Relaxed point defects in Al3GaO6 (Pna21)

Each is one defect in a periodic cell, named by the atoms that it adds and removes. Nearby atoms may have rearranged, and its site needn't be the most stable one. Unless it was free, the lattice is the bulk crystal's, which may come from another functional.

One interstitial Cl atom (Al24ClGa8O48, charge -1), relaxed in r2SCAN:
81
Lattice="4.8601 8.4035 0 4.8601 -8.4035 0 4.8601 0 -9.0203" pbc="T T T"
Al 8.129 -1.406 -8.956
Al 10.611 5.463 -8.968
Al 13.024 -1.455 -8.946
O 9.878 -6.83 -8.121
O 7.385 -2.863 -7.96
O 12.234 -2.915 -7.992
O 9.588 -4.05 -7.861
O 9.741 -1.498 -7.947
O 9.637 4.149 -7.926
O 9.692 6.628 -7.885
O 11.969 -0.26 -7.818
O 7.052 -0.201 -7.822
O 9.86 1.234 -7.785
O 12.372 2.678 -7.829
O 7.474 2.771 -7.842
Ga 10.682 2.785 -7.257
Ga 5.761 2.966 -7.271
Ga 8.351 -7.342 -7.178
Ga 8.136 1.182 -7.234
Al 8.862 5.237 -6.67
Al 8.652 -2.969 -6.504
Al 10.831 -1.205 -6.538
Al 6.119 -1.159 -6.295
O 4.733 0.054 -6.246
O 7.999 -1.422 -5.775
O 5.533 -2.821 -5.703
O 10.327 -2.817 -5.732
O 7.981 4.118 -5.47
O 7.888 -6.929 -5.359
O 7.966 -4.207 -5.422
O 10.347 0.04 -5.36
O 8.022 1.334 -5.364
O 5.577 2.772 -5.423
O 10.413 2.844 -5.421
Cl 7.806 6.788 -5.422
Al 6.37 -3.968 -4.574
O 6.067 -0.341 -4.614
Al 8.757 -0.307 -4.551
Al 6.36 4.406 -4.606
Al 8.731 -5.539 -4.47
Al 4.183 -0.017 -4.469
Al 11.193 1.383 -4.412
Al 8.793 2.861 -4.428
Al 6.475 1.379 -4.314
O 7.159 -5.594 -3.374
O 4.922 -4.309 -3.384
O 7.075 -2.795 -3.356
O 4.734 1.459 -3.402
O 7.144 2.792 -3.388
O 4.914 4.009 -3.382
O 9.56 -1.421 -3.343
O 2.497 0.202 -3.312
O 9.695 1.607 -3.304
O 7.02 5.469 -3.237
O 4.521 -1.323 -3.129
O 7.645 0.226 -3.116
Ga 6.357 -1.168 -2.864
Ga 8.775 -2.98 -2.779
Ga 3.899 -2.969 -2.711
Ga 6.403 7.141 -2.749
Al 5.735 -5.527 -2.02
Al 3.327 1.264 -1.926
Al 5.784 2.909 -1.943
Al 8.254 1.257 -1.786
O 4.069 -5.585 -1.22
O 1.683 1.413 -1.216
O 6.512 1.397 -1.164
O 4.111 2.739 -1.211
O 6.493 -4.265 -0.947
O 4.074 -2.873 -0.888
O 1.628 -1.384 -0.887
O 6.506 -1.392 -0.938
O 6.53 4.147 -0.895
O 4.087 5.477 -0.949
O 8.972 -0.067 -0.785
O 4.036 -0.007 -0.838
Al 5.706 0.178 -0.095
Al 0.89 0.289 -0.097
Al 3.251 3.901 -0.121
Al 3.273 -4.484 -0.022
Al 5.742 -2.914 0.001

One interstitial Cl atom (Al24ClGa8O48, charge +1), loosely relaxed in r2SCAN:
81
Lattice="4.8601 8.4035 0 4.8601 -8.4035 0 4.8601 0 -9.0203" pbc="T T T"
Al 10.629 5.553 -8.951
Al 10.595 -2.851 -8.942
Al 8.164 -1.374 -8.923
Al 13.045 -1.346 -8.939
Ga 8.025 1.435 -8.689
O 10.032 1.554 -8.171
O 7.128 -0.154 -7.952
O 7.366 -2.722 -7.86
O 12.244 -2.73 -7.914
O 9.818 -1.44 -7.896
O 7.385 2.981 -7.926
O 9.81 6.968 -7.924
O 7.498 -5.53 -7.753
O 9.6 -4.035 -7.832
O 12.018 -0.162 -7.819
O 5.018 1.349 -7.815
O 9.589 4.402 -7.832
Ga 8.171 -7.149 -7.246
Ga 5.739 2.927 -7.231
Ga 10.644 3.052 -7.205
Cl 8.971 1.274 -6.616
Al 6.391 -1.248 -6.49
Al 8.79 -2.936 -6.441
Al 11.216 -1.315 -6.419
Al 8.79 5.459 -6.429
O 5.604 -2.754 -5.708
O 10.469 -2.819 -5.681
O 8.034 -1.443 -5.686
O 8.039 6.949 -5.7
O 8.077 -7.068 -5.384
O 8.068 -4.205 -5.357
O 5.645 -0.006 -5.371
O 5.653 2.819 -5.378
O 8.079 4.156 -5.372
O 10.584 2.885 -5.324
O 10.548 -0.109 -5.206
O 8.098 1.31 -5.111
Al 6.428 -3.895 -4.603
Al 4.012 -0.294 -4.615
Al 6.447 4.407 -4.571
Al 8.845 -0.374 -4.515
Al 8.844 -5.559 -4.45
Al 6.384 1.327 -4.372
Al 11.277 1.34 -4.388
Al 8.858 2.888 -4.319
O 7.302 -5.776 -3.285
O 5.025 -4.315 -3.314
O 7.137 -2.839 -3.325
O 4.694 -1.356 -3.284
O 2.594 0.113 -3.333
O 7.446 0.117 -3.283
O 4.813 1.486 -3.344
O 7.227 2.722 -3.31
O 4.999 4.005 -3.303
O 7.138 5.537 -3.32
O 9.538 -1.417 -3.245
O 9.752 1.575 -3.215
Ga 6.409 7.12 -2.775
Ga 8.829 -3.011 -2.733
Ga 3.975 -2.945 -2.712
Ga 6.414 -1.272 -2.744
Al 3.364 1.336 -2.173
Al 5.78 -5.499 -1.931
Al 8.243 1.312 -1.926
Al 5.809 2.892 -1.908
O 6.574 1.389 -1.208
O 4.133 -5.602 -1.127
O 1.758 1.386 -1.076
O 4.043 2.775 -1.124
O 6.506 -4.138 -0.955
O 4.076 -2.817 -0.87
O 1.661 -1.411 -0.934
O 6.518 -1.368 -0.894
O 8.934 -0.004 -0.882
O 4.053 0.083 -0.858
O 4.099 5.576 -0.894
O 6.522 4.175 -0.842
Al 5.805 0.183 -0.114
Al 3.238 4.146 -0.058
Al 3.298 -4.44 -0.037
Al 0.784 0.114 -0.019

One interstitial Cl atom (Al24ClGa8O48, charge +3), loosely relaxed in r2SCAN:
81
Lattice="4.8601 8.4035 0 4.8601 -8.4035 0 4.8601 0 -9.0203" pbc="T T T"
Al 10.585 -2.846 -8.991
Al 8.125 -1.409 -8.998
Al 12.983 -1.307 -8.987
Al 10.617 5.55 -8.967
Al 5.612 0.05 -8.923
Cl 7.829 1.693 -8.713
O 9.602 -4.035 -7.877
O 7.396 -2.851 -7.925
O 12.177 -2.674 -7.923
O 9.695 -1.379 -7.86
O 11.946 -0.128 -7.859
O 12.252 2.816 -7.854
O 7.409 3.04 -7.924
O 9.555 4.376 -7.919
O 9.759 6.939 -7.911
O 5.033 1.336 -7.781
O 9.751 1.355 -7.807
O 7.152 -0.389 -7.738
Ga 8.139 -7.147 -7.275
Ga 10.543 2.97 -7.263
Ga 5.665 2.94 -7.224
Ga 8.757 0.134 -6.738
Al 8.765 -2.959 -6.466
Al 11.27 -1.352 -6.485
Al 8.772 5.487 -6.485
Al 6.306 -1.309 -6.392
O 5.581 -2.81 -5.726
O 10.445 -2.791 -5.744
O 8.03 6.982 -5.707
O 8.079 -1.37 -5.643
O 10.376 -0.011 -5.476
O 8.032 4.171 -5.476
O 8.027 -7.05 -5.422
O 8.02 -4.221 -5.409
O 5.614 -0.03 -5.362
O 8.072 1.3 -5.381
O 5.643 2.822 -5.421
O 10.476 2.819 -5.417
Al 6.398 -3.959 -4.616
Al 3.985 -0.247 -4.596
Al 6.432 4.458 -4.641
Al 8.839 -5.55 -4.503
Al 6.408 1.328 -4.463
Al 11.235 1.349 -4.477
Al 8.787 2.824 -4.498
Al 8.866 -0.168 -4.284
O 5.018 4.068 -3.45
O 4.972 -4.372 -3.396
O 7.111 -2.831 -3.361
O 2.506 0.16 -3.364
O 4.771 1.476 -3.443
O 7.227 2.702 -3.383
O 7.138 5.551 -3.365
O 7.195 -5.759 -3.319
O 4.644 -1.351 -3.29
O 9.588 -1.386 -3.263
O 7.385 0.159 -3.254
O 9.657 1.429 -3.349
Ga 3.969 -2.975 -2.77
Ga 8.83 -2.987 -2.811
Ga 6.364 -1.27 -2.76
Ga 6.444 7.109 -2.743
Al 3.426 1.4 -2.202
Al 5.734 -5.398 -2.007
Al 5.838 3.002 -2.021
Al 8.171 1.355 -1.899
O 4.118 2.998 -1.399
O 4.124 -5.573 -1.175
O 6.49 1.492 -1.178
O 6.519 -4.148 -0.962
O 1.724 1.451 -0.981
O 4.082 5.674 -0.953
O 4.096 -2.799 -0.918
O 1.643 -1.348 -0.892
O 6.445 -1.319 -0.898
O 3.999 0.113 -0.894
O 8.919 0.057 -0.85
O 6.532 4.26 -0.946
Al 3.324 4.19 -0.238
Al 3.245 -4.407 -0.052
Al 5.714 0.283 -0.133

One interstitial Cl atom (Al24ClGa8O48, charge +5), loosely relaxed in r2SCAN:
81
Lattice="4.8601 8.4035 0 4.8601 -8.4035 0 4.8601 0 -9.0203" pbc="T T T"
Al 8.12 -1.379 -9.018
Al 8.115 -4.414 -8.852
O 9.683 4.25 -8.149
O 9.781 -1.528 -7.974
O 9.883 -7.024 -7.893
O 9.628 -4.037 -7.882
O 7.309 -2.804 -7.947
O 7.073 -0.21 -7.887
O 12.034 -0.235 -7.904
O 7.503 2.842 -7.856
O 7.53 5.679 -7.872
O 9.862 1.274 -7.846
O 12.265 2.759 -7.833
O 9.631 6.787 -7.78
Ga 8.184 -7.199 -7.307
Ga 8.14 1.2 -7.309
Ga 5.779 2.945 -7.316
Ga 10.548 2.88 -7.302
Cl 8.728 5.732 -6.915
Al 11.006 -1.161 -6.581
Al 8.839 -2.89 -6.52
Al 6.45 -1.254 -6.369
O 10.509 -2.704 -5.792
O 8.117 6.824 -5.831
O 8.109 -1.396 -5.744
O 8.128 -4.175 -5.492
O 5.622 -2.712 -5.544
O 5.662 0.075 -5.461
O 5.704 2.878 -5.452
O 10.504 2.885 -5.463
O 8.099 -7.028 -5.447
O 10.519 0.054 -5.401
O 8.114 1.376 -5.444
O 8.075 4.264 -5.327
Al 6.368 4.501 -4.709
Al 6.57 -4.032 -4.601
Al 8.898 -0.257 -4.589
Al 8.892 2.825 -4.553
Al 8.874 -5.487 -4.522
Al 6.497 1.388 -4.524
Al 11.278 1.407 -4.473
Al 4.131 -2.746 -4.405
Al 4.161 0.102 -4.443
O 7.189 -5.543 -3.491
O 4.641 -1.323 -3.47
O 7.313 5.621 -3.476
O 4.856 -4.192 -3.424
O 7.15 -2.827 -3.366
O 9.654 -1.35 -3.353
O 2.588 0.236 -3.364
O 7.448 0.15 -3.388
O 4.849 1.526 -3.434
O 9.7 1.609 -3.351
O 5.05 4.084 -3.403
O 7.294 2.747 -3.33
Ga 6.348 -1.271 -2.856
Ga 8.863 -2.915 -2.828
Ga 6.509 7.167 -2.788
Ga 8.115 4.364 -2.287
Al 5.811 -5.456 -2.057
Al 5.727 2.783 -2.053
Al 8.214 1.308 -2.013
Al 3.341 1.253 -1.931
O 4.114 2.74 -1.295
O 4.075 -5.485 -1.228
O 6.545 1.372 -1.233
O 1.706 1.504 -1.237
O 6.6 4.162 -1.083
O 3.948 -2.861 -0.956
O 6.459 -1.396 -0.979
O 4.069 5.609 -0.96
O 6.53 -4.179 -0.924
O 1.581 -1.362 -0.916
O 4.05 -0.035 -0.928
O 8.994 0.064 -0.93
Al 5.554 -2.876 -0.191
Al 8.107 -1.268 -0.221
Al 0.899 0.375 -0.179
Al 3.299 3.851 -0.209
Al 5.673 0.236 -0.148
Al 5.777 5.476 -0.108

One interstitial Cl atom (Al24ClGa8O48, atomic moments summing to 0.9 μB), loosely relaxed in r2SCAN:
81
Lattice="4.8601 8.4035 0 4.8601 -8.4035 0 4.8601 0 -9.0203" pbc="T T T"
Al 10.602 -2.919 -8.988
Al 8.158 -1.41 -8.972
Al 13.035 -1.442 -8.967
Al 10.623 5.468 -8.972
O 9.791 -6.832 -8.227
O 12.257 -2.885 -7.958
O 7.379 -2.84 -7.931
O 9.764 -1.505 -7.931
O 7.118 -0.224 -7.915
O 9.631 4.18 -7.925
O 9.737 6.715 -7.89
O 7.497 -5.699 -7.78
O 9.592 -4.069 -7.837
O 12.014 -0.24 -7.813
O 9.873 1.232 -7.779
O 7.452 2.767 -7.832
Ga 8.134 1.165 -7.267
Ga 10.651 2.8 -7.262
Ga 5.733 2.905 -7.266
Ga 8.321 -7.301 -7.163
Al 8.858 5.214 -6.646
Al 8.67 -2.961 -6.486
Al 10.874 -1.213 -6.536
O 5.198 0.424 -6.491
Al 6.187 -1.206 -6.389
O 5.552 -2.844 -5.735
O 10.364 -2.781 -5.717
O 7.965 -1.405 -5.748
O 7.983 4.13 -5.464
Cl 7.99 6.93 -5.511
O 7.979 -4.215 -5.403
O 10.382 0.026 -5.36
O 7.991 1.314 -5.397
O 5.559 2.811 -5.405
O 10.427 2.814 -5.415
O 7.994 -7.04 -5.303
O 5.775 -0.34 -4.704
Al 6.363 -3.979 -4.588
Al 8.773 -0.282 -4.555
Al 6.355 4.409 -4.613
Al 8.742 -5.529 -4.432
Al 6.411 1.357 -4.388
Al 11.191 1.367 -4.402
Al 8.768 2.835 -4.44
Al 4.067 -0.025 -4.152
O 7.147 -5.632 -3.371
O 4.921 -4.348 -3.388
O 7.05 -2.809 -3.357
O 7.136 2.75 -3.402
O 4.917 4.023 -3.354
O 9.522 -1.419 -3.346
O 2.462 0.191 -3.252
O 4.722 1.488 -3.316
O 9.635 1.533 -3.337
O 7.043 5.497 -3.311
O 7.517 0.187 -3.213
O 4.499 -1.371 -3
Ga 8.752 -2.98 -2.762
Ga 6.323 -1.209 -2.83
Ga 6.36 7.106 -2.751
Ga 3.875 -3.047 -2.672
Al 5.729 -5.52 -1.995
Al 8.234 1.246 -1.865
Al 5.78 2.893 -1.943
Al 3.312 1.307 -1.841
O 4.055 -5.591 -1.244
O 1.661 1.423 -1.198
O 6.53 1.393 -1.163
O 4.111 2.765 -1.169
O 6.495 -4.251 -0.935
O 4.074 -2.902 -0.857
O 1.64 -1.414 -0.909
O 6.51 -1.396 -0.913
O 8.965 -0.095 -0.878
O 6.54 4.144 -0.897
O 4.086 5.49 -0.931
O 4.053 0.007 -0.838
Al 0.873 0.229 -0.135
Al 5.716 0.19 -0.1
Al 3.244 3.92 -0.097
Al 3.277 -4.503 -0.014

One interstitial Cl atom (Al24ClGa8O48, charge +2, atomic moments summing to 0.9 μB), loosely relaxed in r2SCAN:
81
Lattice="4.8601 8.4035 0 4.8601 -8.4035 0 4.8601 0 -9.0203" pbc="T T T"
Al 13.054 -1.35 -8.952
Al 10.604 -2.866 -8.945
Al 8.181 -1.382 -8.919
Al 10.641 5.555 -8.941
Ga 8.029 1.413 -8.757
O 10.021 1.516 -8.095
O 7.154 -0.136 -7.952
O 12.247 -2.729 -7.897
O 9.829 -1.438 -7.9
O 7.459 2.918 -7.86
O 9.823 6.979 -7.921
O 7.517 -5.544 -7.767
O 9.618 -4.039 -7.823
O 7.375 -2.714 -7.848
O 12.021 -0.16 -7.837
O 5.034 1.354 -7.83
O 9.596 4.407 -7.823
Ga 8.191 -7.161 -7.251
Ga 5.759 2.92 -7.226
Ga 10.688 3.089 -7.204
Cl 8.973 1.253 -6.593
Al 11.225 -1.346 -6.487
Al 6.385 -1.237 -6.482
Al 8.782 -2.935 -6.435
Al 8.787 5.47 -6.411
O 10.46 -2.792 -5.671
O 5.596 -2.738 -5.694
O 8.026 -1.434 -5.682
O 8.012 6.967 -5.699
O 8.06 -7.055 -5.395
O 8.056 -4.197 -5.353
O 5.633 0.005 -5.377
O 5.648 2.832 -5.376
O 8.072 4.169 -5.361
O 10.462 -0.024 -5.339
O 10.575 2.903 -5.332
O 8.078 1.327 -5.129
Al 6.426 -3.877 -4.592
Al 4.002 -0.283 -4.623
Al 6.437 4.42 -4.567
Al 8.84 -5.548 -4.453
Al 8.794 -0.375 -4.486
Al 6.359 1.335 -4.368
Al 11.27 1.381 -4.399
Al 8.841 2.906 -4.305
O 2.541 0.11 -3.383
O 4.791 1.477 -3.355
O 7.297 -5.773 -3.278
O 5.034 -4.315 -3.305
O 7.137 -2.833 -3.304
O 9.578 -1.409 -3.284
O 4.67 -1.345 -3.282
O 7.428 0.119 -3.283
O 9.735 1.559 -3.255
O 7.218 2.711 -3.303
O 4.991 4.006 -3.292
O 7.136 5.522 -3.299
Ga 8.837 -2.991 -2.734
Ga 3.979 -2.945 -2.709
Ga 6.39 -1.27 -2.741
Ga 6.431 7.102 -2.739
Al 3.356 1.319 -2.203
Al 5.784 -5.505 -1.933
Al 8.234 1.309 -1.924
Al 5.813 2.898 -1.9
O 6.564 1.389 -1.194
O 4.138 -5.612 -1.14
O 1.757 1.374 -1.098
O 4.051 2.744 -1.094
O 6.528 -4.192 -0.902
O 4.09 -2.832 -0.866
O 1.676 -1.409 -0.912
O 6.524 -1.388 -0.895
O 8.938 -0.011 -0.897
O 4.066 0.069 -0.878
O 4.111 5.573 -0.892
O 6.526 4.171 -0.827
Al 5.808 0.167 -0.125
Al 3.315 -4.448 -0.045
Al 0.784 0.113 -0.023
Al 3.268 4.135 -0.034

One interstitial Cl atom (Al24ClGa8O48, charge +4, atomic moments summing to 0.9 μB), loosely relaxed in r2SCAN:
81
Lattice="4.8601 8.4035 0 4.8601 -8.4035 0 4.8601 0 -9.0203" pbc="T T T"
Al 10.564 -2.83 -8.996
Al 8.125 -1.399 -9.002
Al 13.001 -1.293 -8.989
Al 5.621 0.079 -8.952
Al 10.619 5.563 -8.966
Cl 7.961 1.688 -8.785
O 9.601 -4.024 -7.869
O 7.378 -2.78 -7.888
O 12.195 -2.703 -7.946
O 9.718 -1.344 -7.886
O 11.963 -0.134 -7.856
O 7.455 2.971 -7.928
O 9.556 4.394 -7.898
O 9.786 6.97 -7.924
O 7.182 -0.294 -7.775
O 5.041 1.357 -7.803
O 9.757 1.384 -7.836
O 12.27 2.829 -7.84
Ga 8.155 -7.145 -7.277
Ga 10.568 3.001 -7.255
Ga 5.685 2.945 -7.225
Ga 8.784 0.146 -6.729
Al 11.261 -1.352 -6.471
Al 8.773 5.472 -6.45
Al 8.752 -2.965 -6.446
Al 6.309 -1.305 -6.429
O 5.577 -2.796 -5.722
O 10.436 -2.796 -5.728
O 8.075 -1.357 -5.664
O 8.021 6.964 -5.713
O 10.369 -0.006 -5.495
O 8.02 4.158 -5.471
O 8.026 -7.057 -5.425
O 8.014 -4.216 -5.383
O 5.61 -0.032 -5.379
O 8.067 1.304 -5.387
O 5.627 2.836 -5.41
O 10.479 2.823 -5.418
Al 6.384 -3.943 -4.616
Al 3.984 -0.268 -4.623
Al 6.421 4.434 -4.626
Al 8.821 -5.563 -4.495
Al 6.401 1.322 -4.47
Al 11.224 1.345 -4.492
Al 8.787 2.818 -4.499
Al 8.849 -0.161 -4.286
O 4.973 -4.378 -3.394
O 7.089 -2.828 -3.354
O 2.483 0.124 -3.402
O 9.65 1.421 -3.362
O 4.766 1.471 -3.426
O 7.217 2.703 -3.383
O 4.963 4.02 -3.354
O 7.203 -5.785 -3.305
O 4.62 -1.351 -3.288
O 9.578 -1.39 -3.284
O 7.371 0.161 -3.257
O 7.116 5.514 -3.346
Ga 3.96 -2.983 -2.773
Ga 8.804 -2.963 -2.811
Ga 6.344 -1.263 -2.768
Ga 6.428 7.083 -2.75
Al 3.369 1.319 -2.269
Al 5.748 -5.394 -2.003
Al 5.881 2.976 -2.011
Al 8.184 1.347 -1.912
O 4.061 2.95 -1.303
O 4.133 -5.58 -1.184
O 6.502 1.485 -1.167
O 1.768 1.449 -1.009
O 4.089 5.667 -0.953
O 6.51 -4.144 -0.944
O 4.077 -2.8 -0.914
O 1.652 -1.342 -0.901
O 6.455 -1.322 -0.904
O 4.013 0.13 -0.915
O 8.931 0.056 -0.87
O 6.525 4.242 -0.911
Al 3.264 -4.427 -0.061
Al 5.744 0.258 -0.128
Al 3.258 4.289 -0.125
